Relaxed point defects in Ga2Se3 (Cc)

Each is one defect in a periodic cell, named by the atoms that it adds and removes. Nearby atoms may have rearranged, and its site needn't be the most stable one. Unless it was free, the lattice is the bulk crystal's, which may come from another functional.

One Se vacancy (Ga20Se29, charge +2), relaxed in r2SCAN+rVV10:
49
Lattice="-8.8207 0 6.2967 7.8717 5.8492 6.3093 -7.8717 5.8492 -6.3093" pbc="T T T"
Ga -5.491 6.824 -3.115
Se -3.346 3.023 -2.459
Se -6.865 4.93 -2.442
Se -10 6.834 -2.291
Se -3.313 6.793 -2.287
Ga -0.639 4.979 -0.229
Ga -6.739 8.833 -0.056
Ga -3.512 2.888 -0.036
Ga -13.257 4.747 -0.025
Ga -6.567 4.877 -0.001
Ga -0.065 8.897 -0.027
Se -7.773 2.849 0.696
Se -1.094 2.849 0.687
Se -14.619 6.739 0.706
Se -7.927 6.802 0.664
Se -4.409 8.661 0.67
Se -1.36 6.95 0.783
Se -4.42 4.816 0.941
Se -11.117 4.898 0.89
Se -1.077 10.79 0.902
Ga -4.268 0.931 3.089
Ga -7.826 2.848 3.139
Ga -7.612 6.943 3.093
Ga -4.483 8.739 3.12
Ga 2.176 8.757 3.145
Ga -1.161 2.947 3.169
Ga -0.961 6.871 3.234
Ga -11.178 8.769 3.215
Se -5.432 3.037 3.828
Se 1.209 3.048 3.783
Se -8.965 4.967 3.763
Se -8.823 8.928 3.842
Se 4.335 4.941 3.852
Se -2.338 4.962 3.873
Se -2.149 8.907 3.862
Se -5.664 10.761 3.851
Se -5.475 6.798 3.999
Se 1.23 6.789 3.997
Ga -5.135 2.346 6.086
Ga 4.643 4.845 6.288
Ga -1.97 4.959 6.285
Ga -2.253 8.818 6.306
Se 3.231 6.716 6.999
Se -3.414 6.771 7.031
Se -6.58 8.596 6.992
Se -3.078 2.883 7.072
Se 0.17 4.901 7.198
Ga -3.092 6.838 9.462
Se -0.944 6.815 10.39

One Se vacancy (Ga20Se29, charge -2), relaxed in r2SCAN+rVV10:
49
Lattice="-8.8207 0 6.2967 7.8717 5.8492 6.3093 -7.8717 5.8492 -6.3093" pbc="T T T"
Ga -5.481 6.773 -3.231
Se -3.372 2.962 -2.47
Se -6.859 4.885 -2.457
Se -10.08 6.82 -2.293
Se -3.339 6.835 -2.282
Ga -6.762 8.799 -0.082
Ga -3.359 2.899 -0.005
Ga -13.296 4.836 0.015
Ga -6.55 4.83 -0.022
Ga -0.166 8.79 0.035
Se -7.778 2.828 0.681
Se -1.05 2.907 0.664
Se -14.575 6.748 0.689
Se -7.908 6.755 0.654
Se -1.416 6.874 0.72
Se -4.431 8.696 0.665
Se -4.375 4.851 0.82
Se -1.052 10.832 0.786
Se -11.137 4.807 0.921
Ga -1.202 2.86 3.049
Ga -7.841 2.978 3.14
Ga -7.687 6.791 3.114
Ga -1.034 6.848 3.084
Ga -11.109 8.719 3.06
Ga 2.158 8.697 3.125
Ga -4.532 8.761 3.122
Ga -4.386 1.036 3.155
Se 1.168 2.959 3.766
Se 4.364 4.884 3.827
Se -5.552 2.997 3.89
Se -8.987 4.947 3.913
Se -2.311 4.903 3.879
Se -5.486 6.782 3.938
Se -8.809 8.847 3.866
Se -2.194 8.879 3.859
Se -5.687 10.762 3.873
Se 1.144 6.76 3.958
Ga -1.997 4.779 6.319
Ga 4.638 4.874 6.278
Ga -2.255 8.767 6.295
Ga -5.723 3.417 6.563
Ga -8.187 5.076 6.569
Se -3.104 2.755 6.982
Se -3.402 6.7 6.994
Se 3.258 6.758 6.994
Se -6.609 8.6 6.982
Se 0.194 4.9 7.131
Ga -3.113 6.805 9.43
Se -0.945 6.838 10.264

One Se vacancy (Ga20Se29, charge +1, atomic moments summing to 0.5 μB), relaxed in r2SCAN+rVV10:
49
Lattice="-8.8207 0 6.2967 7.8717 5.8492 6.3093 -7.8717 5.8492 -6.3093" pbc="T T T"
Ga -5.503 6.836 -3.124
Se -3.347 3.041 -2.458
Se -6.866 4.93 -2.455
Se -3.329 6.796 -2.289
Se -10.03 6.838 -2.244
Ga -6.745 8.82 -0.057
Ga -3.432 2.959 -0.015
Ga -13.265 4.783 -0.031
Ga -6.591 4.875 -0.014
Ga -0.118 8.787 -0.008
Se -7.793 2.846 0.665
Se -1.079 2.831 0.698
Se -14.666 6.736 0.706
Se -1.245 6.747 0.715
Se -7.948 6.803 0.665
Se -4.407 8.678 0.669
Se -4.452 4.849 0.936
Se -11.116 4.892 0.873
Se -1.076 10.732 0.88
Ga -4.281 0.963 3.11
Ga -7.877 2.929 3.103
Ga -1.182 2.908 3.128
Ga -7.666 6.874 3.103
Ga -0.969 6.858 3.143
Ga -4.506 8.749 3.117
Ga 2.18 8.744 3.148
Ga -11.197 8.775 3.21
Se 1.184 3.042 3.788
Se -5.479 3.067 3.809
Se -8.844 8.897 3.845
Se -2.167 8.885 3.834
Se -5.679 10.782 3.844
Se -2.331 4.95 3.858
Se -8.991 4.957 3.868
Se 4.329 4.959 3.859
Se -5.505 6.812 3.99
Se 1.198 6.8 4.01
Ga -5.342 2.539 6.124
Ga -8.606 4.864 6.323
Ga -1.993 4.946 6.265
Ga 4.635 4.873 6.296
Ga -2.274 8.804 6.276
Se -3.43 6.767 7.023
Se 3.26 6.77 7.008
Se -6.586 8.626 6.993
Se -3.206 2.924 7.054
Se 0.142 4.877 7.2
Ga -3.099 6.858 9.461
Se -0.929 6.833 10.324

One Se vacancy (Ga20Se29, charge -1, atomic moments summing to 0.7 μB), relaxed in r2SCAN+rVV10:
49
Lattice="-8.8207 0 6.2967 7.8717 5.8492 6.3093 -7.8717 5.8492 -6.3093" pbc="T T T"
Ga -5.486 6.791 -3.202
Se -3.353 3.003 -2.468
Se -6.861 4.898 -2.456
Se -10.053 6.833 -2.257
Se -3.34 6.831 -2.27
Ga -6.752 8.791 -0.069
Ga -3.373 2.943 -0.01
Ga -6.567 4.846 -0.022
Ga -13.261 4.866 0.006
Ga -0.121 8.765 -0.005
Se -7.778 2.828 0.666
Se -1.046 2.849 0.681
Se -1.187 6.723 0.706
Se -14.603 6.761 0.7
Se -7.933 6.772 0.668
Se -4.413 8.688 0.678
Se -4.392 4.883 0.832
Se -1.063 10.746 0.831
Se -11.092 4.86 0.884
Ga -7.845 2.939 3.11
Ga -1.183 2.875 3.086
Ga -7.68 6.81 3.117
Ga -0.978 6.83 3.112
Ga -11.171 8.741 3.083
Ga 2.175 8.715 3.131
Ga -4.517 8.765 3.129
Ga -4.347 1.029 3.176
Se 1.183 2.986 3.782
Se -8.838 8.855 3.829
Se -2.169 8.864 3.834
Se -5.542 3.027 3.864
Se -8.963 4.926 3.937
Se -2.317 4.917 3.861
Se 4.349 4.92 3.851
Se -5.677 10.777 3.872
Se -5.494 6.801 3.962
Se 1.185 6.785 4.013
Ga -2.043 4.812 6.302
Ga 4.635 4.878 6.292
Ga -2.255 8.784 6.278
Ga -5.874 3.302 6.41
Ga -8.223 4.837 6.436
Se -3.341 2.879 6.977
Se -3.406 6.739 7.003
Se 3.282 6.782 7.027
Se -6.572 8.638 6.98
Se 0.14 4.863 7.152
Ga -3.112 6.827 9.441
Se -0.944 6.827 10.285

One Ga vacancy (Ga19Se30, charge -3), relaxed in r2SCAN+rVV10:
49
Lattice="-8.8207 0 6.2967 7.8717 5.8492 6.3093 -7.8717 5.8492 -6.3093" pbc="T T T"
Ga -5.512 6.867 -3.215
Se -6.849 4.944 -2.457
Se -3.371 2.984 -2.432
Se -10.046 6.842 -2.264
Se -3.362 6.842 -2.306
Ga -6.754 8.783 -0.071
Ga -13.247 4.832 0.005
Ga -6.556 4.853 -0.014
Ga -0.187 8.737 0.048
Ga -3.32 2.891 0.052
Se -7.749 2.84 0.697
Se -1.048 2.976 0.655
Se -1.173 6.724 0.699
Se -14.559 6.773 0.66
Se -7.889 6.766 0.703
Se -4.409 8.683 0.676
Se -4.389 4.858 0.822
Se -1.018 10.802 0.817
Se -11.094 4.827 0.913
Ga -1.217 2.88 2.993
Ga -0.982 6.853 3.031
Ga -4.328 0.985 3.146
Ga -4.523 8.729 3.121
Ga 2.172 8.743 3.132
Ga -11.165 8.763 3.088
Ga -7.909 3.022 3.166
Ga -7.712 6.751 3.183
Se -5.524 2.975 3.846
Se 1.14 3.023 3.796
Se 4.303 4.917 3.846
Se -2.188 8.871 3.845
Se -2.308 4.935 3.863
Se -8.847 8.849 3.867
Se -5.669 10.76 3.87
Se -8.97 4.941 3.974
Se -5.516 6.823 4.031
Se 1.134 6.875 4.075
Ga -5.524 3.054 6.335
Ga -2.03 4.83 6.279
Ga 4.682 4.87 6.283
Ga -2.223 8.764 6.288
Se -3.117 2.753 6.971
Se -3.426 6.74 6.972
Se 3.275 6.738 7.025
Se -6.594 8.675 6.994
Se -6.472 4.845 7.247
Se 0.143 4.864 7.159
Ga -3.151 6.824 9.416
Se -0.962 6.818 10.218

One Ga vacancy (Ga19Se30, charge -2, atomic moments summing to 0.6 μB), relaxed in r2SCAN+rVV10:
49
Lattice="-8.8207 0 6.2967 7.8717 5.8492 6.3093 -7.8717 5.8492 -6.3093" pbc="T T T"
Ga -5.486 6.847 -3.18
Se -6.84 4.931 -2.46
Se -3.34 2.998 -2.414
Se -3.318 6.814 -2.303
Se -10.024 6.837 -2.222
Ga -6.77 8.793 -0.061
Ga -13.246 4.848 0.029
Ga -6.575 4.859 -0.015
Ga -3.363 2.878 0.064
Ga -0.209 8.751 0.065
Se -7.785 2.85 0.696
Se -1.095 2.911 0.665
Se -1.234 6.749 0.712
Se -14.583 6.776 0.687
Se -7.918 6.768 0.726
Se -4.424 8.674 0.655
Se -4.415 4.85 0.841
Se -1.068 10.824 0.79
Se -11.093 4.842 0.946
Ga -1.208 2.864 3.005
Ga -0.956 6.846 3.039
Ga -4.28 0.938 3.141
Ga 2.204 8.739 3.139
Ga -11.143 8.752 3.121
Ga -4.462 8.757 3.108
Ga -7.853 2.993 3.154
Ga -7.642 6.776 3.194
Se -5.462 2.957 3.79
Se 1.158 3.006 3.803
Se -2.295 4.931 3.85
Se 4.352 4.925 3.833
Se -8.826 8.84 3.877
Se -2.136 8.887 3.854
Se -5.645 10.753 3.887
Se -5.436 6.842 3.995
Se 1.179 6.842 4.036
Se -8.732 4.923 4.224
Ga -5.589 3.01 6.232
Ga -2.049 4.865 6.26
Ga 4.624 4.869 6.288
Ga -2.254 8.79 6.283
Se -6.821 4.85 6.835
Se -3.242 2.844 6.982
Se 3.22 6.722 7.026
Se -3.428 6.759 7.004
Se -6.609 8.698 7
Se 0.101 4.848 7.182
Ga -3.104 6.848 9.441
Se -0.918 6.822 10.244

One interstitial Se atom (Ga20Se31, charge -2), loosely relaxed in r2SCAN+rVV10:
51
Lattice="-8.8207 0 6.2967 7.8717 5.8492 6.3093 -7.8717 5.8492 -6.3093" pbc="T T T"
Ga -5.433 6.706 -3.212
Se -3.34 3.017 -2.515
Se -6.882 4.881 -2.467
Se -10.037 6.843 -2.267
Se -3.297 6.793 -2.266
Ga -6.496 8.526 -0.152
Ga -3.406 2.967 -0.056
Ga -13.238 4.861 -0.108
Ga -6.673 4.735 -0.001
Ga -0.158 8.859 -0.015
Se -7.935 6.741 0.639
Se -14.569 6.721 0.681
Se -4.17 8.55 0.653
Se -7.892 2.759 0.767
Se -1.123 2.966 0.839
Se -4.483 4.852 0.835
Se -11.082 4.978 0.769
Se -1.211 6.775 0.752
Se -1.119 10.811 0.839
Ga -4.303 1.009 3.105
Ga -7.679 6.921 3.086
Ga -11.238 8.772 3.098
Ga -4.455 8.783 3.054
Ga 2.187 8.761 3.085
Ga -7.845 2.962 3.242
Ga -0.961 6.849 3.199
Ga -1.175 2.987 3.271
Se 1.257 2.858 3.742
Se -5.433 3.061 3.812
Se 4.204 4.895 3.849
Se -8.988 5.046 3.841
Se -8.883 8.9 3.835
Se -5.698 10.789 3.753
Se -5.492 6.841 3.866
Se -2.138 8.895 3.859
Se -2.277 4.989 4.04
Se 1.236 6.832 4.002
Se -8.92 1.568 4.719
Ga 4.599 4.864 6.243
Ga -5.514 2.902 6.251
Ga -8.681 4.889 6.263
Ga -2.408 8.749 6.331
Ga -1.905 5.026 6.535
Se 0.639 4.746 6.639
Se -3.92 6.98 6.776
Se -6.65 8.742 6.925
Se -3.189 2.853 6.998
Se 3.291 6.804 6.984
Se -6.524 4.828 7.145
Se -1.217 5.943 8.638
Ga -3.314 6.794 9.168

One interstitial Se atom (Ga20Se31, charge -1, atomic moments summing to 0.7 μB), relaxed in r2SCAN+rVV10:
51
Lattice="-8.8207 0 6.2967 7.8717 5.8492 6.3093 -7.8717 5.8492 -6.3093" pbc="T T T"
Ga -5.439 6.725 -3.19
Se -3.34 3.003 -2.538
Se -6.885 4.893 -2.464
Se -10.02 6.836 -2.299
Se -3.296 6.779 -2.266
Ga -3.415 2.963 -0.079
Ga -13.231 4.867 -0.098
Ga -6.592 8.576 -0.14
Ga -6.65 4.759 0
Ga -0.118 8.841 -0.021
Se -7.957 6.736 0.641
Se -14.548 6.741 0.694
Se -1.235 6.804 0.743
Se -4.259 8.602 0.656
Se -7.865 2.774 0.793
Se -1.111 2.97 0.783
Se -11.079 4.94 0.797
Se -4.461 4.852 0.835
Se -1.09 10.792 0.834
Ga -4.299 1.011 3.104
Ga -7.669 6.884 3.084
Ga -11.216 8.749 3.112
Ga -4.47 8.781 3.071
Ga 2.182 8.77 3.08
Ga -1.156 2.967 3.232
Ga -0.967 6.843 3.186
Ga -7.862 2.973 3.268
Se 1.254 2.891 3.749
Se -5.458 3.048 3.825
Se -8.86 8.864 3.833
Se -2.136 8.9 3.835
Se -5.69 10.797 3.774
Se 4.215 4.873 3.851
Se -9.01 5.033 3.862
Se -5.484 6.824 3.869
Se -2.305 4.966 3.957
Se 1.226 6.846 4
Se -8.974 1.465 4.686
Ga -5.515 2.927 6.266
Ga -8.688 4.939 6.285
Ga 4.619 4.873 6.253
Ga -2.343 8.765 6.296
Ga -1.986 5.049 6.487
Se 0.491 4.821 6.643
Se -3.789 6.897 6.74
Se -6.599 8.721 6.924
Se -3.18 2.886 6.997
Se 3.292 6.8 6.982
Se -6.529 4.852 7.165
Se -1.131 5.947 8.783
Ga -3.313 6.757 9.189

One interstitial Ga atom (Ga21Se30, charge +3), loosely relaxed in r2SCAN+rVV10:
51
Lattice="-8.8207 0 6.2967 7.8717 5.8492 6.3093 -7.8717 5.8492 -6.3093" pbc="T T T"
Ga -5.529 6.854 -3.175
Se -3.362 3.045 -2.478
Se -6.939 4.949 -2.439
Se -10.039 6.783 -2.303
Se -3.385 6.8 -2.268
Ga -3.415 3.094 -0.058
Ga -6.758 8.738 -0.085
Ga -13.311 4.869 0.015
Ga -6.534 4.995 -0.05
Ga -0.128 8.805 -0.012
Se -1.12 2.819 0.673
Se -7.879 2.942 0.732
Se -14.689 6.767 0.708
Se -8 6.798 0.71
Se -1.302 6.762 0.684
Se -4.467 8.66 0.687
Se -11.137 4.877 0.877
Se -1.115 10.721 0.912
Se -4.465 4.892 0.986
Ga -1.213 2.881 3.119
Ga -1.153 6.835 3.099
Ga -11.206 8.717 3.139
Ga -4.56 8.747 3.134
Ga 2.196 8.882 3.108
Ga -7.667 6.821 3.164
Ga -4.385 0.98 3.321
Ga -7.868 2.866 3.288
Se 1.135 3.052 3.814
Se 1.185 6.755 3.81
Se -8.866 8.851 3.836
Se -2.187 8.896 3.83
Se -5.52 3.046 3.883
Se -9.049 4.907 3.85
Se -2.404 4.904 3.863
Se 4.295 4.907 3.854
Se -5.743 10.759 3.879
Se -5.505 6.812 4.044
Ga 4.652 4.754 6.243
Ga 1.076 6.758 6.212
Ga -2.431 8.765 6.241
Ga -5.623 2.938 6.336
Ga -8.74 4.854 6.293
Ga -2.231 4.867 6.282
Se -3.25 2.791 7
Se -3.531 6.759 7.044
Se -6.607 8.658 6.993
Se 3.374 6.791 7.078
Se -6.583 4.899 7.182
Se 0.016 4.849 7.252
Ga -3.15 6.818 9.48
Se -0.972 6.733 10.313

One interstitial Ga atom (Ga21Se30, charge +1), relaxed in r2SCAN+rVV10:
51
Lattice="-8.8207 0 6.2967 7.8717 5.8492 6.3093 -7.8717 5.8492 -6.3093" pbc="T T T"
Ga -5.598 6.89 -3.145
Se -6.907 4.944 -2.404
Se -3.382 2.765 -2.337
Se -9.978 6.83 -2.294
Se -3.399 6.981 -2.118
Ga -13.288 4.853 -0.033
Ga -6.535 4.856 0.017
Ga -6.756 8.828 0.008
Ga -0.073 8.776 -0.028
Ga -3.379 2.913 0.117
Se -10.895 4.999 0.452
Se -7.684 2.8 0.702
Se -1.027 2.824 0.717
Se -14.595 6.812 0.701
Se -7.88 6.771 0.728
Se -1.241 6.755 0.699
Se -4.411 8.699 0.706
Se -4.347 4.909 0.843
Se -1.009 10.718 0.888
Ga -12.394 4.961 2.581
Ga -7.796 2.902 3.139
Ga -1.163 2.937 3.149
Ga -0.97 6.804 3.134
Ga -11.113 8.797 3.115
Ga -4.491 8.753 3.149
Ga 2.111 8.76 3.123
Ga -4.285 0.974 3.174
Ga -7.601 6.82 3.156
Se -5.452 3.034 3.836
Se -2.125 8.843 3.818
Se -8.789 8.858 3.83
Se -5.676 10.777 3.838
Se 1.176 3.093 3.874
Se -8.995 4.92 3.853
Se -2.361 4.933 3.865
Se 4.393 4.912 3.89
Se 1.18 6.806 4.031
Se -5.451 6.818 4.06
Ga -2.126 8.705 6.248
Ga -5.561 2.991 6.275
Ga -8.695 4.864 6.299
Ga -2.016 4.858 6.288
Ga 4.692 4.858 6.34
Se -3.219 2.827 6.999
Se -6.54 8.641 6.983
Se 3.297 6.745 7.056
Se -3.37 6.773 7.055
Se -6.534 4.908 7.188
Se 0.118 4.893 7.223
Ga -2.977 6.712 9.469
Se -0.85 6.811 10.38

One interstitial Ga atom (Ga21Se30, charge +2, atomic moments summing to 0.7 μB), relaxed in r2SCAN+rVV10:
51
Lattice="-8.8207 0 6.2967 7.8717 5.8492 6.3093 -7.8717 5.8492 -6.3093" pbc="T T T"
Ga -5.536 6.856 -3.18
Se -3.357 3.042 -2.477
Se -6.918 4.944 -2.432
Se -10.044 6.808 -2.273
Se -3.396 6.804 -2.263
Ga -3.415 3.049 -0.051
Ga -13.331 4.897 -0.016
Ga -6.547 4.971 -0.02
Ga -6.788 8.698 -0.044
Ga -0.122 8.782 0.002
Se -1.109 2.825 0.687
Se -14.715 6.781 0.701
Se -8.002 6.76 0.727
Se -1.342 6.766 0.681
Se -4.467 8.663 0.693
Se -7.911 3.044 0.78
Se -11.17 4.901 0.877
Se -1.092 10.71 0.915
Se -4.443 4.881 0.96
Ga -1.209 2.891 3.13
Ga -1.118 6.852 3.088
Ga -11.211 8.718 3.138
Ga -4.545 8.76 3.136
Ga 2.196 8.871 3.085
Ga -7.668 6.823 3.172
Ga -4.362 0.997 3.251
Ga -7.882 2.915 3.272
Se 1.232 6.726 3.619
Se 1.134 3.042 3.849
Se -2.181 8.898 3.849
Se -5.724 10.785 3.849
Se -5.521 3.044 3.858
Se -9.062 4.937 3.89
Se -2.372 4.923 3.884
Se 4.315 4.912 3.872
Se -8.873 8.843 3.855
Se -5.5 6.823 4.039
Ga 0.953 6.696 6.147
Ga -5.629 2.932 6.309
Ga -2.201 4.83 6.307
Ga 4.662 4.772 6.27
Ga -8.747 4.873 6.323
Ga -2.404 8.803 6.27
Se -3.274 2.777 7.004
Se -3.487 6.758 7.041
Se -6.583 8.682 6.966
Se 3.389 6.777 7.052
Se -6.574 4.888 7.179
Se -0.03 4.692 7.344
Ga -3.144 6.825 9.475
Se -0.965 6.769 10.313

Se in place of one Ga atom (Ga19Se31, charge +3), loosely relaxed in r2SCAN+rVV10:
50
Lattice="-8.8207 0 6.2967 7.8717 5.8492 6.3093 -7.8717 5.8492 -6.3093" pbc="T T T"
Ga -5.377 6.828 -3.138
Se -9.984 6.598 -2.829
Se -3.314 3.052 -2.469
Se -6.757 4.92 -2.43
Se -3.204 6.864 -2.264
Ga -3.457 2.976 -0.034
Ga -6.49 4.796 -0.008
Ga -13.263 4.921 -0.04
Ga -6.73 8.625 -0.025
Se -0.017 8.706 0.017
Se -1.067 2.88 0.59
Se -7.943 6.646 0.604
Se -7.762 2.795 0.677
Se -14.681 6.727 0.747
Se -1.263 6.791 0.732
Se -4.394 8.726 0.705
Se -11.156 4.809 0.934
Se -4.348 4.911 0.935
Se -1.418 11.195 1.525
Ga -4.514 1.035 3.003
Ga -1.044 2.932 3.007
Ga -7.578 6.858 3.007
Ga -11.13 8.779 3.031
Ga -7.829 2.968 3.105
Ga -4.456 8.728 3.146
Ga -0.943 6.815 3.237
Ga 2.221 8.729 3.169
Se -8.647 9.136 3.325
Se -5.473 3.081 3.843
Se -8.992 5.029 3.801
Se 1.236 3.023 3.869
Se -2.279 4.852 3.881
Se 1.274 6.717 3.921
Se -2.123 8.825 3.89
Se -5.64 10.765 3.853
Se 4.494 4.938 3.987
Se -5.495 6.831 4.041
Ga -8.676 4.891 6.216
Ga -5.702 2.917 6.266
Ga -2.216 4.777 6.324
Ga -2.238 8.766 6.312
Ga 4.503 5.035 6.452
Se -3.344 2.732 6.903
Se 3.013 6.872 6.924
Se -6.514 8.597 6.967
Se -3.421 6.748 7.06
Se -6.581 4.855 7.236
Se -0.092 4.532 7.527
Ga -3.063 6.867 9.495
Se -0.887 6.874 10.342

Se in place of one Ga atom (Ga19Se31, charge +1), loosely relaxed in r2SCAN+rVV10:
50
Lattice="-8.8207 0 6.2967 7.8717 5.8492 6.3093 -7.8717 5.8492 -6.3093" pbc="T T T"
Ga -5.448 6.876 -3.13
Se -6.805 4.947 -2.469
Se -3.314 3.057 -2.435
Se -9.983 6.751 -2.387
Se -3.267 6.868 -2.276
Ga -3.44 2.906 -0.008
Ga -6.537 4.787 -0.04
Ga -13.107 4.956 0.024
Ga -6.772 8.698 -0.009
Se -0.163 8.689 0.056
Se -7.728 2.754 0.651
Se -1.096 2.769 0.697
Se -1.6 6.563 0.729
Se -7.918 6.679 0.665
Se -14.6 6.764 0.741
Se -4.431 8.677 0.707
Se -1.115 10.73 0.808
Se -4.414 4.814 0.942
Se -10.937 4.928 0.875
Ga -4.31 1.03 3.136
Ga -7.833 2.943 3.092
Ga -1.144 2.884 3.144
Ga -0.998 6.819 3.108
Ga -7.627 6.865 3.095
Ga -11.174 8.795 3.061
Ga 2.247 8.789 3.076
Ga -4.49 8.793 3.16
Se -8.755 9.065 3.612
Se -5.501 3.058 3.84
Se -9.008 4.976 3.834
Se 4.347 4.966 3.813
Se -2.138 8.868 3.822
Se 1.196 3.059 3.882
Se -2.281 4.9 3.934
Se 1.206 6.841 3.894
Se -5.619 10.827 3.909
Se -5.479 6.84 4
Ga 4.533 4.861 6.238
Ga -5.687 2.993 6.273
Ga -8.809 4.842 6.285
Ga -2.191 8.809 6.268
Ga -2.094 4.836 6.352
Se -3.329 2.831 6.941
Se -3.392 6.794 7.012
Se 3.214 6.752 7.004
Se -6.286 8.733 6.964
Se -6.655 4.918 7.199
Se -0.004 4.618 7.501
Ga -3.096 6.892 9.448
Se -0.933 6.865 10.331

Se in place of one Ga atom (Ga19Se31, charge +4, atomic moments summing to 0.6 μB), loosely relaxed in r2SCAN+rVV10:
50
Lattice="-8.8207 0 6.2967 7.8717 5.8492 6.3093 -7.8717 5.8492 -6.3093" pbc="T T T"
Ga -5.389 6.811 -3.138
Se -9.985 6.584 -2.827
Se -3.318 3.064 -2.478
Se -6.753 4.906 -2.422
Se -3.212 6.896 -2.209
Ga -13.271 4.913 -0.056
Ga -3.466 2.972 -0.041
Ga -6.484 4.802 0.001
Ga -6.724 8.636 -0.024
Se -0.023 8.697 0.013
Se -1.071 2.847 0.571
Se -7.939 6.657 0.6
Se -7.758 2.791 0.667
Se -1.262 6.778 0.742
Se -4.379 8.721 0.691
Se -14.67 6.73 0.755
Se -11.172 4.813 0.935
Se -4.343 4.906 0.958
Se -1.414 11.196 1.53
Ga -4.515 1.038 2.999
Ga -1.032 2.909 3.006
Ga -7.58 6.86 3.002
Ga -11.112 8.793 3.026
Ga -7.816 2.981 3.092
Ga -4.453 8.718 3.142
Ga 2.219 8.719 3.146
Ga -0.95 6.805 3.241
Se -8.639 9.144 3.349
Se -5.472 3.089 3.85
Se -9.019 5.037 3.789
Se -5.652 10.767 3.837
Se 1.249 3.02 3.866
Se -2.271 4.835 3.882
Se 1.27 6.717 3.945
Se -2.122 8.827 3.891
Se 4.479 4.944 3.978
Se -5.495 6.824 4.039
Ga -8.687 4.878 6.204
Ga -5.693 2.925 6.278
Ga -2.201 4.769 6.326
Ga -2.236 8.774 6.314
Ga 4.506 5.039 6.446
Se -3.338 2.723 6.909
Se 3.01 6.87 6.919
Se -6.519 8.582 6.948
Se -3.407 6.746 7.058
Se -6.583 4.886 7.203
Se -0.082 4.548 7.538
Ga -3.082 6.87 9.482
Se -0.909 6.914 10.397

Se in place of one Ga atom (Ga19Se31, charge +2, atomic moments summing to 0.7 μB), loosely relaxed in r2SCAN+rVV10:
50
Lattice="-8.8207 0 6.2967 7.8717 5.8492 6.3093 -7.8717 5.8492 -6.3093" pbc="T T T"
Ga -5.409 6.849 -3.138
Se -9.945 6.553 -2.869
Se -3.326 3.047 -2.468
Se -6.77 4.94 -2.415
Se -3.238 6.853 -2.278
Ga -3.451 2.954 -0.038
Ga -6.527 4.822 0.008
Ga -13.188 4.964 0.014
Ga -6.748 8.701 -0.01
Se -1.068 2.817 0.598
Se -7.944 6.701 0.633
Se -7.75 2.79 0.671
Se -1.479 6.676 0.702
Se -14.637 6.783 0.738
Se -4.405 8.716 0.702
Se -11.013 4.912 0.855
Se -4.38 4.869 0.947
Se -1.354 11.06 1.465
Ga -4.48 0.995 3.011
Ga -1.049 2.908 3.011
Ga -7.814 2.945 3.106
Ga -7.611 6.853 3.06
Ga -11.153 8.791 3.079
Ga 2.212 8.764 3.119
Ga -0.978 6.784 3.155
Ga -4.481 8.739 3.153
Se -8.717 9.058 3.557
Se -5.454 3.054 3.841
Se -8.997 4.988 3.82
Se 1.227 3.034 3.866
Se -2.282 4.825 3.901
Se 1.224 6.78 3.91
Se -2.147 8.783 3.886
Se -5.643 10.773 3.895
Se 4.445 4.953 3.969
Se -5.493 6.824 4.029
Se -8.918 8.58 6.175
Ga -5.667 2.982 6.282
Ga -2.107 4.817 6.34
Ga -8.748 4.884 6.253
Ga -2.23 8.771 6.313
Ga 4.539 4.993 6.424
Se -3.311 2.799 6.941
Se 3.053 6.841 6.926
Se -6.376 8.714 6.985
Se -3.408 6.748 7.051
Se -6.605 4.927 7.187
Se -0.01 4.624 7.473
Ga -3.07 6.869 9.483
Se -0.901 6.864 10.347

Ga in place of one Se atom (Ga21Se29, charge +1), relaxed in r2SCAN+rVV10:
50
Lattice="-8.8207 0 6.2967 7.8717 5.8492 6.3093 -7.8717 5.8492 -6.3093" pbc="T T T"
Ga -5.458 6.702 -3.221
Se -3.329 2.986 -2.494
Se -6.84 4.802 -2.465
Se -10.037 6.8 -2.303
Se -3.331 6.803 -2.273
Ga -13.219 4.863 -0.062
Ga -6.725 8.887 -0.059
Ga -3.498 2.939 -0.044
Ga -6.57 4.87 -0.011
Ga -0.133 8.852 -0.033
Ga -0.066 5.011 0.101
Se -1.159 2.835 0.605
Se -7.901 6.832 0.629
Se -4.402 8.729 0.647
Se -7.758 2.864 0.738
Se -14.577 6.765 0.682
Se -1.493 6.919 0.651
Se -11.085 4.844 0.881
Se -4.423 4.87 0.893
Se -1.042 10.815 0.87
Ga 1.862 4.748 1.584
Ga -1.245 2.858 3.032
Ga -1.035 6.799 3.034
Ga 2.266 8.693 3.013
Ga -7.61 6.882 3.098
Ga -11.115 8.715 3.121
Ga -4.446 8.774 3.106
Ga -4.354 1.076 3.199
Ga -7.809 2.966 3.217
Se 1.33 6.509 3.534
Se 1.156 2.943 3.675
Se -2.336 4.899 3.832
Se -8.796 8.905 3.819
Se -5.641 10.784 3.832
Se 4.445 4.915 3.879
Se -8.973 5 3.916
Se -5.423 6.807 3.928
Se -2.073 8.849 3.859
Se -5.511 3.1 4.041
Ga -2.017 4.84 6.278
Ga 4.649 4.931 6.343
Ga -2.229 8.765 6.304
Ga -5.496 3.076 6.593
Se -6.576 8.65 6.889
Se -3.108 2.77 7.001
Se -3.418 6.72 7.001
Se 3.22 6.795 7.038
Se 0.169 4.978 7.078
Ga -3.045 6.824 9.424
Se -0.892 6.825 10.305
